Relaxed structures: Cmcm ScSi(111) on F-43m LuNiSb(110)

2 cells of ScSi(111) on 2 of LuNiSb(110), with [11-2] along [001]; the film is strained by +2.3% and −4.2% in the plane and +0.6% along its normal. The learned potential PET-MAD placed the film on the substrate, for up to three pairs of terminations. DFT then relaxed up to 6 Å on each side of the interface, with the rest of the substrate held and the rest of the film rigid, and the same atoms of each slab alone.

The interface (22 Lu, 22 Ni, 22 Sb, 20 Sc and 20 Si atoms), relaxed in r2SCAN+rVV10:
106
Lattice="0 6.1986 0 -8.7661 0 0 0 0 50.4" pbc="T T F"
Sb -4.384 3.116 7.407
Sb -0.001 3.116 7.407
Lu -4.383 0.015 7.494
Lu 0 0.015 7.494
Ni -6.574 4.602 7.643
Ni -2.191 4.602 7.643
Sb -6.575 0.011 9.683
Sb -2.192 0.011 9.683
Ni -4.383 1.529 9.697
Ni 0 1.529 9.697
Lu -6.575 3.095 9.673
Lu -2.192 3.095 9.673
Sb -4.383 3.094 11.881
Sb 0 3.094 11.881
Ni -6.575 4.648 11.876
Ni -2.192 4.648 11.876
Lu -4.383 6.194 11.883
Lu 0 6.194 11.883
Sb -6.575 0 14.067
Sb -2.192 0 14.067
Ni -4.383 1.55 14.067
Ni 0 1.55 14.067
Lu -6.575 3.099 14.067
Lu -2.192 3.099 14.067
Lu -4.383 0 16.258
Lu 0 0 16.258
Sb -4.383 3.099 16.258
Sb 0 3.099 16.258
Ni -6.575 4.649 16.258
Ni -2.192 4.649 16.258
Sb -6.575 0 18.45
Sb -2.192 0 18.45
Ni -4.383 1.55 18.45
Ni 0 1.55 18.45
Lu -6.575 3.099 18.45
Lu -2.192 3.099 18.45
Lu -4.383 0 20.641
Lu 0 0 20.641
Sb -4.383 3.099 20.641
Sb 0 3.099 20.641
Ni -6.575 4.649 20.641
Ni -2.192 4.649 20.641
Sb -6.575 0 22.833
Sb -2.192 0 22.833
Ni -4.383 1.55 22.833
Ni 0 1.55 22.833
Lu -6.575 3.099 22.833
Lu -2.192 3.099 22.833
Sb -4.378 3.085 25.036
Sb 0 3.089 25.038
Ni -6.574 4.628 25.044
Ni -2.19 4.63 25.002
Lu -8.75 6.183 25.005
Lu -4.399 6.178 24.995
Sb -2.201 0.074 27.092
Ni -8.74 1.523 27.182
Ni -4.406 1.511 27.164
Lu -6.566 3.104 27.248
Sb -6.568 6.187 27.239
Lu -2.187 3.179 27.29
Lu -4.237 5.915 29.34
Lu -0.173 5.959 29.298
Sb -8.757 2.847 29.428
Sb -4.371 2.865 29.398
Ni -6.565 4.351 29.843
Ni -2.171 3.72 30.396
Si -6.613 0.21 31.418
Si -2.194 5.752 31.48
Si -6.526 2.653 31.577
Sc -8.446 4.516 31.907
Sc -3.985 1.527 31.974
Sc -0.358 1.496 32.257
Sc -4.76 4.633 32.351
Si -2.227 3.524 32.63
Si -4.863 0.615 34.291
Sc -6.691 2.611 34.343
Si -0.47 3.728 34.283
Sc -2.335 5.737 34.365
Sc -7.456 5.737 34.932
Sc -3.113 2.626 35.033
Si -0.556 1.491 35.1
Si -4.982 4.608 35.141
Si -7.622 1.754 36.837
Si -3.239 4.854 36.837
Sc -5.07 0.654 36.995
Sc -0.687 3.754 36.995
Sc -1.549 0.666 37.601
Sc -5.932 3.765 37.601
Si -3.382 2.665 37.758
Si -7.765 5.764 37.758
Si -1.674 2.932 39.429
Si -6.057 6.031 39.429
Sc -7.914 1.819 39.604
Sc -3.531 4.918 39.604
Sc -4.356 1.829 40.208
Sc -8.739 4.928 40.208
Si -1.798 0.74 40.329
Si -6.181 3.84 40.329
Si -0.143 0.934 42.15
Si -4.526 4.034 42.15
Sc -1.961 3.001 42.159
Sc -6.344 6.1 42.159
Sc -7.115 2.987 42.712
Sc -2.732 6.086 42.712
Si -4.543 1.841 43.025
Si -0.16 4.94 43.025

The strained slab of Cmcm ScSi(111) alone (20 Sc and 20 Si atoms), relaxed in r2SCAN+rVV10:
40
Lattice="0 6.1986 0 -8.7661 0 0 0 0 25.6" pbc="T T F"
Si -6.503 2.571 7.056
Si -2.12 5.67 7.056
Sc -3.938 1.433 7.359
Sc -8.322 4.532 7.359
Si -6.505 0.375 7.911
Sc -0.307 1.423 7.928
Si -2.122 3.474 7.911
Sc -4.69 4.522 7.929
Si -4.834 0.59 9.758
Si -0.451 3.689 9.758
Sc -6.673 2.575 9.871
Sc -2.29 5.675 9.871
Sc -3.102 2.611 10.475
Sc -7.485 5.71 10.475
Si -0.584 1.482 10.648
Si -4.967 4.581 10.648
Si -7.633 1.734 12.339
Si -3.25 4.833 12.339
Sc -5.08 0.634 12.497
Sc -0.697 3.733 12.497
Sc -1.559 0.646 13.103
Sc -5.942 3.745 13.103
Si -3.393 2.644 13.26
Si -7.776 5.744 13.26
Si -1.685 2.912 14.931
Si -6.068 6.011 14.931
Sc -7.924 1.798 15.106
Sc -3.541 4.897 15.106
Sc -4.367 1.809 15.71
Sc -8.75 4.908 15.71
Si -1.809 0.72 15.831
Si -6.192 3.819 15.831
Si -0.153 0.914 17.651
Sc -1.972 2.98 17.661
Si -4.536 4.013 17.651
Sc -6.355 6.079 17.661
Sc -7.126 2.967 18.214
Sc -2.743 6.066 18.214
Si -4.554 1.82 18.527
Si -0.171 4.92 18.527
